Relaxed structures from a DFT study of Cu substituting for Al at the coincidence interface of Al-terminated θ-CuAl2(001) with O-terminated α-quartz SiO2(0001)

They can include metastable forms and reference structures, such as a clean host or a free molecule. Learned potentials proposed many of the starting structures, and made any amorphous part.

A slab (Al59Cu31O60Si25, net moment 1.7 μB), relaxed in r2SCAN with the first 33 atoms held:
175
Lattice="6.0007 6.0007 0 -12.0015 6.0007 0 0 0 34.44" pbc="T T F"
Si 0.973 8.276 14.96
Si -8.948 5.575 15.169
Si -3.844 6.82 15.224
Si -0.735 3.488 15.343
Si -7.188 10.127 15.366
O -0.461 8.734 15.455
O -10.153 6.341 15.935
O -2.442 6.659 16.078
O 3.544 3.689 16.25
O -8.274 4.513 16.232
O -5.091 6.608 16.162
O 2.003 7.923 16.155
O 0.512 3.317 16.334
O -2.027 3.926 16.295
Al -1.923 8.589 16.326
O -5.868 10.186 16.315
Al -11.251 5.637 17.222
Cu -9.641 8.009 17.177
Al -3.192 2.905 17.411
Al -2.028 5.475 17.397
Cu 2.129 6.307 17.576
Al 0.736 4.32 17.81
Al -5.433 6.169 17.845
Al 3.356 4.197 17.956
Al -7.807 4.883 18.028
Cu -5.854 8.768 18.124
Cu 0.384 1.928 18.578
Cu -5.693 3.621 18.627
Al 4.371 6.695 18.581
Al -0.073 6.829 18.58
Al -7.758 7.617 18.769
Cu -3.624 4.786 19.001
Al -4.044 9.908 18.999
O -8.608 7.802 6.536
O -3.502 9.715 6.5
O -0.248 0.681 6.575
O -3.265 3.973 6.569
O 1.544 5.704 6.675
O -10.896 6.515 7.414
O -6.267 7.831 7.605
O -2.166 4.126 7.742
O 2.67 5.833 7.822
Si -4.075 9.254 7.904
Si -7.908 7.768 7.985
Si -3.745 4.031 8.113
O -5.752 9.102 8.079
Si -0.336 0.578 8.186
Si 1.141 5.424 8.216
O -3.459 7.805 8.329
O -4.45 5.33 8.738
O -4.337 2.749 8.846
O 0.856 3.967 8.792
O -8.237 6.421 8.813
O 5.2 5.305 8.992
O -8.239 8.999 8.993
O -0.685 1.848 9.097
O 0.29 6.518 9.054
O -3.82 10.295 9.145
Si -3.895 6.705 9.4
Si -0.03 3.114 9.836
Si -7.515 10.152 9.838
Si -8.952 5.438 9.857
Si 0.897 7.781 9.877
O -2.596 6.332 10.293
O -1.215 4.039 10.4
O -5.058 7.264 10.375
O -0.261 8.588 10.649
O 3.324 4.897 10.69
O -7.795 4.749 10.752
O -9.932 6.255 10.874
O 1.948 7.183 10.945
O -6.46 9.518 10.898
O 0.878 2.593 11.073
Si -1.937 5.209 11.224
Si -5.686 8.236 11.476
Si -6.907 3.725 11.588
Si 2.695 5.964 11.697
Si -10.465 7.374 11.903
O -3.101 4.443 12.05
O -0.878 5.97 12.177
O -5.736 4.554 12.345
O -6.721 7.331 12.341
O -4.509 8.784 12.451
O 1.611 5.115 12.577
O 3.81 6.692 12.604
O -1.875 9.014 12.704
O -9.25 7.948 12.828
O 0.418 0.74 12.907
Si -4.311 4.619 13.086
Si 0.27 5.689 13.272
Si -3.316 9.238 13.383
Si -7.779 7.762 13.474
Si -1.004 0.797 13.673
O -4.025 6.045 13.836
O -9.486 4.76 13.883
O 0.761 7.035 13.976
O -7.144 9.104 14.12
O -4.252 3.468 14.194
O -0.401 4.702 14.353
O -1.113 2.177 14.514
O -7.862 6.651 14.663
O 4.766 5.63 14.765
O -3.392 8.397 14.838
Cu -1.881 8.475 18.868
Cu -9.754 6.35 19.194
Cu -1.037 4.265 19.512
Cu -4.087 7.4 19.534
Cu 2.037 7.686 19.591
Cu -7.029 10.359 19.692
Al -2.117 6.315 20.618
Al 0.939 5.443 20.759
Al -6.021 8.339 20.839
Al -0.195 2.288 20.897
Al 2.864 3.506 20.919
Al -5.132 5.416 20.856
Al -0.104 8.401 20.88
Al -3.112 3.501 21.034
Al 3.889 6.304 21.074
Al -7.954 6.366 21.068
Al -2.878 9.225 21.111
Al -4.904 11.164 21.14
Cu -10.084 7.375 21.891
Cu -1.026 4.396 22.003
Cu -6.994 4.366 22.117
Cu -4.044 7.322 22.081
Cu 1.907 7.401 22.054
Cu -7.022 10.324 22.109
Al 1.012 3.386 23.194
Al -3.055 5.332 23.242
Al -8.035 8.303 23.231
Al -0.1 0.417 23.262
Al -2.011 2.32 23.27
Al -4.998 3.423 23.329
Al -9.072 5.289 23.324
Al 2.865 5.288 23.336
Al -6.084 6.406 23.315
Al -0.066 6.385 23.252
Al -4.993 9.374 23.314
Al -1.948 8.288 23.404
Cu -1.008 4.348 24.416
Cu -10.048 7.344 24.417
Cu -4.049 7.358 24.484
Cu 1.96 7.366 24.479
Cu -7.049 10.345 24.483
Cu -7.023 4.363 24.561
Al -0.083 2.283 25.587
Al -3.07 3.424 25.611
Al 2.871 3.4 25.613
Al -1.976 6.387 25.59
Al 3.985 6.396 25.65
Al -4.996 11.303 25.631
Al -4.964 5.326 25.683
Al 0.982 5.356 25.706
Al -8.016 6.419 25.656
Al -6.12 8.31 25.658
Al -3.075 9.402 25.705
Al -0.044 8.328 25.763
Cu -1.036 4.273 26.85
Cu -10.064 7.342 26.903
Cu -4.076 7.368 26.93
Cu -7.067 10.362 26.92
Cu -6.993 4.358 27.039
Cu 1.966 7.402 26.971
Cu -0.315 6.473 27.604
Al -0.109 0.401 27.888
Al -1.943 2.264 27.889
Al 1.016 3.42 27.878
Al -4.683 3.667 27.897
Al -9.135 5.268 27.902
Al 2.838 5.278 27.897
Al -6.2 6.531 27.89
Al -1.961 8.224 27.927
Al -8.078 8.361 27.932
Al -4.992 9.45 27.897
Al -2.783 5.522 28.064

A slab (Al59Cu31O60Si25, net moment 1.7 μB), relaxed in r2SCAN with the first 33 atoms held:
175
Lattice="6.0007 6.0007 0 -12.0015 6.0007 0 0 0 34.44" pbc="T T F"
Si 0.973 8.276 14.96
Si -8.948 5.575 15.169
Si -3.844 6.82 15.224
Si -0.735 3.488 15.343
Si -7.188 10.127 15.366
O -0.461 8.734 15.455
O -10.153 6.341 15.935
O -2.442 6.659 16.078
O 3.544 3.689 16.25
O -8.274 4.513 16.232
O -5.091 6.608 16.162
O 2.003 7.923 16.155
O 0.512 3.317 16.334
O -2.027 3.926 16.295
Al -1.923 8.589 16.326
O -5.868 10.186 16.315
Al -11.251 5.637 17.222
Cu -9.641 8.009 17.177
Al -3.192 2.905 17.411
Al -2.028 5.475 17.397
Cu 2.129 6.307 17.576
Al 0.736 4.32 17.81
Al -5.433 6.169 17.845
Al 3.356 4.197 17.956
Al -7.807 4.883 18.028
Cu -5.854 8.768 18.124
Cu 0.384 1.928 18.578
Cu -5.693 3.621 18.627
Al 4.371 6.695 18.581
Al -0.073 6.829 18.58
Al -7.758 7.617 18.769
Cu -3.624 4.786 19.001
Al -4.044 9.908 18.999
O -8.61 7.809 6.535
O -3.501 9.713 6.499
O -0.248 0.685 6.577
O -3.265 3.978 6.569
O 1.546 5.706 6.677
O -10.896 6.52 7.417
O -6.268 7.831 7.604
O -2.167 4.129 7.743
O 2.67 5.834 7.825
Si -4.075 9.253 7.903
Si -7.91 7.771 7.985
Si -3.747 4.033 8.112
O -5.753 9.101 8.078
Si -0.337 0.581 8.187
Si 1.141 5.424 8.218
O -3.461 7.804 8.329
O -4.453 5.33 8.739
O -4.341 2.748 8.84
O 0.856 3.966 8.792
O -8.239 6.423 8.812
O 5.202 5.306 8.992
O -8.239 9.001 8.994
O -0.688 1.849 9.099
O 0.289 6.517 9.056
O -3.82 10.295 9.143
Si -3.897 6.705 9.4
Si -0.031 3.114 9.837
Si -7.514 10.153 9.839
Si -8.953 5.438 9.855
Si 0.898 7.782 9.875
O -2.597 6.332 10.293
O -1.213 4.041 10.402
O -5.059 7.265 10.375
O -0.26 8.589 10.65
O -7.795 4.749 10.748
O 3.324 4.899 10.691
O -9.932 6.253 10.875
O 1.951 7.186 10.942
O -6.46 9.519 10.899
O 0.878 2.592 11.073
Si -1.938 5.21 11.224
Si -5.687 8.237 11.476
Si -6.907 3.726 11.587
Si 2.693 5.966 11.697
Si -10.466 7.373 11.903
O -3.103 4.443 12.048
O -0.882 5.973 12.18
O -5.738 4.555 12.345
O -6.723 7.331 12.34
O -4.51 8.783 12.452
O 1.607 5.117 12.572
O 3.805 6.692 12.607
O -1.876 9.015 12.702
O -9.252 7.947 12.829
O 0.415 0.739 12.905
Si -4.312 4.619 13.085
Si 0.268 5.689 13.271
Si -3.316 9.238 13.383
Si -7.78 7.762 13.475
Si -1.005 0.797 13.673
O -4.026 6.045 13.836
O -9.486 4.76 13.883
O 0.762 7.034 13.977
O -7.145 9.104 14.12
O -4.252 3.468 14.194
O -0.401 4.702 14.352
O -1.113 2.177 14.515
O -7.861 6.651 14.663
O 4.766 5.63 14.765
O -3.392 8.397 14.838
Cu -1.887 8.471 18.866
Cu -9.753 6.348 19.195
Cu -1.034 4.271 19.508
Cu -4.086 7.4 19.537
Cu 2.039 7.696 19.58
Cu -7.025 10.354 19.699
Al -2.118 6.318 20.63
Al 0.955 5.431 20.747
Al -0.184 2.292 20.895
Al 2.875 3.491 20.929
Al -5.113 5.422 20.87
Al -6.012 8.34 20.85
Al -0.108 8.391 20.875
Al -3.101 3.506 21.022
Al 3.91 6.294 21.076
Al -7.952 6.381 21.073
Al -2.881 9.222 21.11
Al -4.906 11.156 21.148
Cu -10.083 7.367 21.898
Cu -1.017 4.394 21.994
Cu 1.923 7.399 22.026
Cu -6.989 4.373 22.091
Cu -4.045 7.328 22.107
Cu -7.016 10.309 22.132
Al 1.012 3.387 23.191
Al -3.047 5.341 23.242
Al -0.067 6.395 23.212
Al -0.096 0.404 23.277
Al -1.993 2.323 23.253
Al -4.975 3.436 23.284
Al -9.073 5.29 23.316
Al 2.895 5.262 23.332
Al -6.075 6.414 23.335
Al -8.036 8.303 23.261
Al -1.961 8.28 23.389
Al -4.991 9.362 23.354
Cu -1.018 4.364 24.405
Cu -10.056 7.358 24.422
Cu 1.978 7.355 24.428
Cu -7.01 4.351 24.514
Cu -4.033 7.353 24.539
Cu -7.029 10.334 24.528
Al -0.094 2.305 25.58
Al -3.082 3.425 25.595
Al 1.04 5.285 25.586
Al -7.998 6.422 25.602
Al -1.963 6.384 25.629
Al 4.012 6.383 25.641
Al -0.053 8.28 25.642
Al -4.981 11.319 25.643
Al 2.957 3.351 25.723
Al -4.989 5.33 25.707
Al -3.062 9.432 25.705
Al -6.068 8.332 25.778
Cu -1.032 4.334 26.858
Cu -10.125 7.348 26.883
Cu 1.985 7.343 26.883
Cu -7.008 4.315 26.957
Cu -4.025 7.398 27.023
Cu -7 10.349 27.001
Cu -7.925 8.068 27.623
Al -0.144 0.443 27.906
Al -1.981 2.306 27.866
Al -4.897 3.426 27.875
Al 1.019 3.427 27.868
Al -3.074 5.271 27.892
Al 2.878 5.261 27.887
Al 0.015 6.286 27.931
Al -6.165 6.442 27.936
Al -1.83 8.166 27.875
Al -4.744 9.679 27.916
Al -8.88 5.577 28.066

A slab (Al59Cu31O60Si25, net moment 1.7 μB), relaxed in r2SCAN with the first 33 atoms held:
175
Lattice="6.0007 6.0007 0 -12.0015 6.0007 0 0 0 34.44" pbc="T T F"
Si 0.973 8.276 14.96
Si -8.948 5.575 15.169
Si -3.844 6.82 15.224
Si -0.735 3.488 15.343
Si -7.188 10.127 15.366
O -0.461 8.734 15.455
O -10.153 6.341 15.935
O -2.442 6.659 16.078
O 3.544 3.689 16.25
O -8.274 4.513 16.232
O -5.091 6.608 16.162
O 2.003 7.923 16.155
O 0.512 3.317 16.334
O -2.027 3.926 16.295
Al -1.923 8.589 16.326
O -5.868 10.186 16.315
Al -11.251 5.637 17.222
Cu -9.641 8.009 17.177
Al -3.192 2.905 17.411
Al -2.028 5.475 17.397
Cu 2.129 6.307 17.576
Al 0.736 4.32 17.81
Al -5.433 6.169 17.845
Al 3.356 4.197 17.956
Al -7.807 4.883 18.028
Cu -5.854 8.768 18.124
Cu 0.384 1.928 18.578
Cu -5.693 3.621 18.627
Al 4.371 6.695 18.581
Al -0.073 6.829 18.58
Al -7.758 7.617 18.769
Cu -3.624 4.786 19.001
Al -4.044 9.908 18.999
O -8.611 7.805 6.536
O -3.503 9.714 6.498
O -0.252 0.697 6.578
O -3.263 3.981 6.569
O 1.532 5.707 6.673
O -10.899 6.527 7.417
O -6.269 7.829 7.606
O -2.169 4.127 7.749
O 2.662 5.833 7.817
Si -4.078 9.254 7.901
Si -7.911 7.769 7.986
Si -3.751 4.033 8.111
O -5.755 9.102 8.074
Si -0.339 0.584 8.188
Si 1.134 5.422 8.215
O -3.463 7.805 8.327
O -4.456 5.331 8.739
O -4.351 2.748 8.834
O 0.851 3.964 8.789
O -8.241 6.422 8.813
O 5.198 5.305 8.985
O -8.241 9 8.993
O -0.692 1.847 9.107
O 0.286 6.514 9.059
O -3.823 10.295 9.142
Si -3.897 6.705 9.399
Si -0.032 3.114 9.839
Si -7.515 10.154 9.836
Si -8.955 5.437 9.855
Si 0.895 7.782 9.874
O -2.596 6.332 10.288
O -1.211 4.042 10.408
O -5.057 7.266 10.377
O -7.796 4.747 10.747
O 3.326 4.9 10.69
O -0.261 8.588 10.652
O -9.934 6.251 10.876
O 1.954 7.189 10.937
O -6.459 9.52 10.895
O 0.882 2.592 11.071
Si -1.94 5.211 11.225
Si -5.688 8.238 11.476
Si -6.909 3.725 11.588
Si 2.692 5.968 11.694
Si -10.467 7.372 11.903
O -3.109 4.445 12.044
O -0.889 5.977 12.184
O -5.742 4.555 12.348
O -6.726 7.333 12.338
O -4.513 8.785 12.454
O 1.601 5.12 12.565
O 3.801 6.693 12.609
O -1.879 9.014 12.702
O -9.254 7.945 12.832
O 0.412 0.739 12.903
Si -4.315 4.62 13.085
Si 0.265 5.691 13.271
Si -3.318 9.238 13.384
Si -7.781 7.762 13.475
Si -1.007 0.797 13.673
O -4.026 6.045 13.836
O -9.487 4.76 13.883
O 0.762 7.033 13.978
O -7.146 9.104 14.12
O -4.252 3.468 14.192
O -0.401 4.701 14.351
O -1.114 2.176 14.515
O -7.861 6.65 14.663
O 4.765 5.63 14.766
O -3.393 8.397 14.839
Cu -1.886 8.47 18.866
Cu -9.757 6.35 19.193
Cu -1.03 4.275 19.513
Cu -4.09 7.398 19.54
Cu 2.035 7.695 19.584
Cu -7.026 10.359 19.695
Al -2.118 6.315 20.63
Al 0.955 5.435 20.747
Al -6.022 8.341 20.848
Al -0.197 2.296 20.903
Al 2.874 3.494 20.922
Al -5.11 5.403 20.868
Al -0.105 8.395 20.886
Al -3.089 3.497 21.028
Al 3.904 6.315 21.079
Al -7.96 6.379 21.069
Al -2.883 9.229 21.108
Al -4.907 11.168 21.147
Cu -10.089 7.373 21.905
Cu -1.013 4.399 21.999
Cu 1.917 7.399 22.036
Cu -6.988 4.375 22.093
Cu -4.043 7.318 22.085
Cu -7.019 10.327 22.123
Al 1.007 3.385 23.197
Al -0.078 6.404 23.216
Al -8.041 8.305 23.246
Al -0.128 0.443 23.277
Al -2.058 2.378 23.345
Al -4.965 3.426 23.319
Al -9.078 5.299 23.318
Al -3.042 5.314 23.257
Al 2.88 5.282 23.322
Al -6.08 6.408 23.317
Al -4.992 9.369 23.323
Al -1.959 8.287 23.378
Cu -0.996 4.383 24.414
Cu -10.066 7.347 24.437
Cu 1.933 7.338 24.447
Cu -7.03 4.369 24.517
Cu -4.046 7.348 24.487
Cu -7.045 10.346 24.506
Cu -3.136 3.477 25.524
Al -0.109 2.325 25.583
Al 2.906 3.367 25.648
Al -4.917 5.238 25.644
Al 1.024 5.293 25.608
Al -8.014 6.421 25.647
Al -1.99 6.381 25.615
Al 3.975 6.422 25.625
Al -6.103 8.303 25.676
Al -0.073 8.308 25.654
Al -3.097 9.408 25.665
Al -5.007 11.315 25.676
Cu -0.995 4.377 26.848
Cu -10.07 7.334 26.937
Cu -4.049 7.322 26.933
Cu 1.927 7.317 26.889
Cu -7.012 4.338 26.958
Cu -7.036 10.366 26.961
Al -2.096 2.422 27.74
Al -0.245 0.55 27.834
Al -4.869 3.425 27.845
Al 1.018 3.418 27.875
Al -3.048 5.233 27.852
Al -9.101 5.253 27.896
Al 2.86 5.26 27.876
Al -6.152 6.443 27.863
Al -0.13 6.417 27.882
Al -8.005 8.29 27.917
Al -1.975 8.257 27.898
Al -4.936 9.418 27.899

A slab (Al59Cu31O60Si25, net moment 1.7 μB), relaxed in r2SCAN with the first 33 atoms held:
175
Lattice="6.0007 6.0007 0 -12.0015 6.0007 0 0 0 34.44" pbc="T T F"
Si 0.973 8.276 14.96
Si -8.948 5.575 15.169
Si -3.844 6.82 15.224
Si -0.735 3.488 15.343
Si -7.188 10.127 15.366
O -0.461 8.734 15.455
O -10.153 6.341 15.935
O -2.442 6.659 16.078
O 3.544 3.689 16.25
O -8.274 4.513 16.232
O -5.091 6.608 16.162
O 2.003 7.923 16.155
O 0.512 3.317 16.334
O -2.027 3.926 16.295
Al -1.923 8.589 16.326
O -5.868 10.186 16.315
Al -11.251 5.637 17.222
Cu -9.641 8.009 17.177
Al -3.192 2.905 17.411
Al -2.028 5.475 17.397
Cu 2.129 6.307 17.576
Al 0.736 4.32 17.81
Al -5.433 6.169 17.845
Al 3.356 4.197 17.956
Al -7.807 4.883 18.028
Cu -5.854 8.768 18.124
Cu 0.384 1.928 18.578
Cu -5.693 3.621 18.627
Al 4.371 6.695 18.581
Al -0.073 6.829 18.58
Al -7.758 7.617 18.769
Cu -3.624 4.786 19.001
Al -4.044 9.908 18.999
O -8.611 7.804 6.536
O -3.504 9.714 6.498
O -0.248 0.697 6.579
O -3.261 3.979 6.571
O 1.535 5.706 6.675
O -10.897 6.528 7.42
O -6.269 7.828 7.607
O -2.167 4.126 7.75
O 2.663 5.832 7.819
Si -4.078 9.253 7.902
Si -7.911 7.768 7.986
Si -3.75 4.032 8.112
O -5.755 9.101 8.075
Si -0.338 0.583 8.189
Si 1.136 5.421 8.216
O -3.462 7.805 8.328
O -4.454 5.33 8.739
O -4.349 2.748 8.835
O 0.851 3.963 8.79
O -8.241 6.421 8.813
O 5.198 5.304 8.985
O -8.242 8.999 8.994
O -0.692 1.846 9.108
O 0.287 6.513 9.059
O -3.823 10.295 9.143
Si -3.897 6.705 9.399
Si -0.032 3.113 9.84
Si -7.515 10.153 9.836
Si -8.955 5.437 9.856
Si 0.895 7.782 9.874
O -2.596 6.332 10.29
O -1.211 4.041 10.408
O -5.058 7.265 10.376
O -7.796 4.747 10.748
O 3.325 4.9 10.689
O -0.261 8.588 10.651
O -9.934 6.252 10.876
O 1.953 7.189 10.939
O -6.46 9.52 10.895
O 0.882 2.593 11.073
Si -1.94 5.211 11.225
Si -5.688 8.238 11.476
Si -6.909 3.724 11.588
Si 2.693 5.967 11.694
Si -10.466 7.372 11.903
O -3.108 4.445 12.046
O -0.887 5.976 12.183
O -5.741 4.554 12.348
O -6.725 7.333 12.339
O -4.513 8.785 12.453
O 1.603 5.119 12.567
O 3.803 6.693 12.607
O -1.878 9.013 12.702
O -9.253 7.946 12.831
O 0.414 0.739 12.904
Si -4.314 4.62 13.085
Si 0.266 5.69 13.271
Si -3.318 9.238 13.384
Si -7.78 7.762 13.475
Si -1.006 0.797 13.673
O -4.026 6.045 13.836
O -9.486 4.76 13.883
O 0.762 7.033 13.977
O -7.145 9.104 14.12
O -4.253 3.468 14.193
O -0.4 4.701 14.352
O -1.114 2.177 14.515
O -7.861 6.65 14.663
O 4.765 5.63 14.765
O -3.393 8.397 14.839
Cu -1.885 8.472 18.869
Cu -9.753 6.347 19.195
Cu -1.039 4.269 19.505
Cu -4.087 7.399 19.538
Cu 2.036 7.698 19.586
Cu -7.027 10.357 19.691
Al -2.124 6.311 20.635
Al 0.941 5.442 20.758
Al -6.022 8.332 20.839
Al -0.206 2.281 20.887
Al 2.862 3.502 20.908
Al -5.139 5.42 20.854
Al -0.114 8.385 20.886
Al -3.123 3.518 21.044
Al 3.885 6.3 21.066
Al -7.955 6.36 21.061
Al -2.886 9.208 21.12
Al -4.902 11.154 21.143
Cu -10.087 7.372 21.875
Cu -1.027 4.388 21.988
Cu 1.901 7.405 22.04
Cu -6.997 4.356 22.104
Cu -4.056 7.312 22.095
Cu -7.024 10.316 22.108
Al -2.012 2.317 23.249
Al 1.015 3.383 23.172
Al -0.091 6.381 23.242
Al -8.038 8.298 23.223
Al -0.101 0.409 23.252
Al -4.979 3.451 23.316
Al -9.075 5.287 23.308
Al 2.872 5.285 23.317
Al -3.011 5.37 23.313
Al -6.087 6.4 23.315
Al -4.995 9.371 23.322
Al -1.982 8.259 23.428
Cu -0.993 4.316 24.394
Cu -10.054 7.345 24.404
Cu 1.961 7.365 24.446
Cu -7.029 4.359 24.535
Cu -4.076 7.369 24.513
Cu -7.05 10.343 24.488
Cu -1.876 6.455 25.489
Al -0.09 2.272 25.568
Al -3.07 3.439 25.577
Al 2.891 3.385 25.618
Al 0.999 5.316 25.593
Al -8.024 6.411 25.633
Al 3.982 6.397 25.632
Al -5.004 11.321 25.639
Al -4.978 5.316 25.67
Al -6.136 8.312 25.683
Al -0.105 8.258 25.674
Al -3.099 9.412 25.694
Cu -1.003 4.296 26.813
Cu -10.077 7.356 26.892
Cu -4.122 7.388 26.947
Cu 1.941 7.36 26.914
Cu -7.06 10.362 26.937
Cu -7.031 4.304 26.996
Al -2.946 5.403 27.726
Al 1.024 3.432 27.847
Al -4.801 3.546 27.847
Al -1.962 8.126 27.813
Al -0.162 0.462 27.859
Al -2.009 2.32 27.856
Al -9.102 5.324 27.915
Al 2.847 5.274 27.872
Al -0.119 6.317 27.855
Al -6.215 6.448 27.876
Al -8.046 8.31 27.905
Al -4.946 9.508 27.887

A slab (Al59Cu31O60Si25, net moment 1.7 μB), relaxed in r2SCAN with the first 33 atoms held:
175
Lattice="6.0007 6.0007 0 -12.0015 6.0007 0 0 0 34.44" pbc="T T F"
Si 0.973 8.276 14.96
Si -8.948 5.575 15.169
Si -3.844 6.82 15.224
Si -0.735 3.488 15.343
Si -7.188 10.127 15.366
O -0.461 8.734 15.455
O -10.153 6.341 15.935
O -2.442 6.659 16.078
O 3.544 3.689 16.25
O -8.274 4.513 16.232
O -5.091 6.608 16.162
O 2.003 7.923 16.155
O 0.512 3.317 16.334
O -2.027 3.926 16.295
Al -1.923 8.589 16.326
O -5.868 10.186 16.315
Al -11.251 5.637 17.222
Cu -9.641 8.009 17.177
Al -3.192 2.905 17.411
Al -2.028 5.475 17.397
Cu 2.129 6.307 17.576
Al 0.736 4.32 17.81
Al -5.433 6.169 17.845
Al 3.356 4.197 17.956
Al -7.807 4.883 18.028
Cu -5.854 8.768 18.124
Cu 0.384 1.928 18.578
Cu -5.693 3.621 18.627
Al 4.371 6.695 18.581
Al -0.073 6.829 18.58
Al -7.758 7.617 18.769
Cu -3.624 4.786 19.001
Al -4.044 9.908 18.999
O -8.611 7.804 6.536
O -3.505 9.714 6.498
O -0.247 0.702 6.579
O -3.26 3.981 6.571
O 1.529 5.706 6.674
O -10.896 6.531 7.422
O -6.269 7.828 7.607
O -2.168 4.126 7.752
O 2.66 5.831 7.816
Si -4.078 9.253 7.902
Si -7.911 7.768 7.986
Si -3.751 4.032 8.112
O -5.755 9.101 8.075
Si -0.338 0.584 8.189
Si 1.133 5.421 8.216
O -3.462 7.805 8.327
O -4.455 5.331 8.739
O -4.352 2.748 8.833
O 0.85 3.962 8.79
O -8.24 6.421 8.814
O 5.197 5.303 8.981
O -8.242 8.999 8.993
O -0.693 1.846 9.11
O 0.286 6.513 9.06
O -3.824 10.295 9.143
Si -3.897 6.705 9.399
Si -0.032 3.113 9.841
Si -7.516 10.154 9.835
Si -8.955 5.437 9.856
Si 0.895 7.782 9.874
O -2.596 6.332 10.29
O -1.211 4.042 10.409
O -5.058 7.266 10.376
O -7.798 4.746 10.749
O 3.325 4.902 10.688
O -0.261 8.588 10.652
O -9.934 6.251 10.876
O 1.954 7.191 10.937
O -6.46 9.521 10.895
O 0.882 2.593 11.073
Si -1.94 5.212 11.225
Si -5.689 8.239 11.475
Si -6.909 3.724 11.588
Si 2.692 5.968 11.693
Si -10.467 7.372 11.904
O -3.109 4.445 12.045
O -0.889 5.977 12.184
O -5.742 4.555 12.348
O -6.725 7.333 12.338
O -4.513 8.785 12.453
O 1.602 5.12 12.564
O 3.803 6.693 12.608
O -1.879 9.013 12.703
O -9.254 7.945 12.832
O 0.413 0.739 12.904
Si -4.315 4.62 13.085
Si 0.266 5.691 13.27
Si -3.318 9.238 13.384
Si -7.781 7.762 13.475
Si -1.007 0.797 13.673
O -4.027 6.045 13.836
O -9.486 4.76 13.883
O 0.762 7.033 13.978
O -7.145 9.104 14.12
O -4.253 3.468 14.193
O -0.4 4.7 14.351
O -1.114 2.176 14.515
O -7.86 6.65 14.663
O 4.765 5.63 14.765
O -3.393 8.397 14.839
Cu -1.888 8.47 18.868
Cu -9.758 6.352 19.198
Cu -1.033 4.274 19.508
Cu -4.095 7.402 19.543
Cu 2.038 7.698 19.581
Cu -7.015 10.354 19.691
Al -2.122 6.319 20.616
Al 0.961 5.431 20.747
Al -0.198 2.287 20.887
Al 2.887 3.497 20.922
Al -5.122 5.42 20.873
Al -6.026 8.329 20.858
Al -0.103 8.398 20.877
Al -3.108 3.51 21.029
Al 3.903 6.29 21.068
Al -7.962 6.362 21.072
Al -2.883 9.226 21.116
Al -4.876 11.154 21.163
Cu -10.087 7.378 21.875
Cu -1.015 4.398 21.988
Cu 1.921 7.401 22.032
Cu -6.992 4.365 22.103
Cu -4.053 7.327 22.098
Cu -7.005 10.308 22.116
Al 1.018 3.397 23.172
Al -3.044 5.341 23.232
Al -0.063 6.393 23.215
Al -0.097 0.409 23.255
Al -1.998 2.324 23.25
Al -4.976 3.437 23.294
Al 2.895 5.275 23.32
Al -8.035 8.278 23.254
Al -4.962 9.383 23.347
Al -9.025 5.338 23.39
Al -6.101 6.399 23.358
Al -1.954 8.286 23.389
Cu -1.01 4.359 24.399
Cu -10.083 7.373 24.399
Cu 1.978 7.356 24.441
Cu -6.994 4.334 24.541
Cu -4.031 7.349 24.511
Cu -7.027 10.336 24.497
Cu -7.946 6.511 25.526
Al -0.103 2.299 25.567
Al -3.058 3.415 25.606
Al 2.924 3.357 25.616
Al 1.034 5.3 25.598
Al -1.969 6.376 25.612
Al 4.011 6.381 25.633
Al -4.967 11.322 25.609
Al -4.971 5.305 25.683
Al -6.139 8.261 25.687
Al -0.051 8.268 25.669
Al -3.068 9.42 25.68
Cu -1.012 4.325 26.852
Cu -10.098 7.38 26.855
Cu 1.985 7.351 26.909
Cu -7.036 10.327 26.949
Cu -6.987 4.266 26.971
Cu -4.076 7.357 26.977
Al -8.989 5.416 27.749
Al -1.922 2.26 27.842
Al 1.039 3.434 27.846
Al -6.255 6.428 27.817
Al -0.096 0.39 27.871
Al -4.836 3.48 27.869
Al -3.007 5.309 27.911
Al 2.876 5.266 27.874
Al -0.048 6.33 27.902
Al -1.928 8.164 27.872
Al -8.063 8.259 27.872
Al -4.853 9.558 27.856
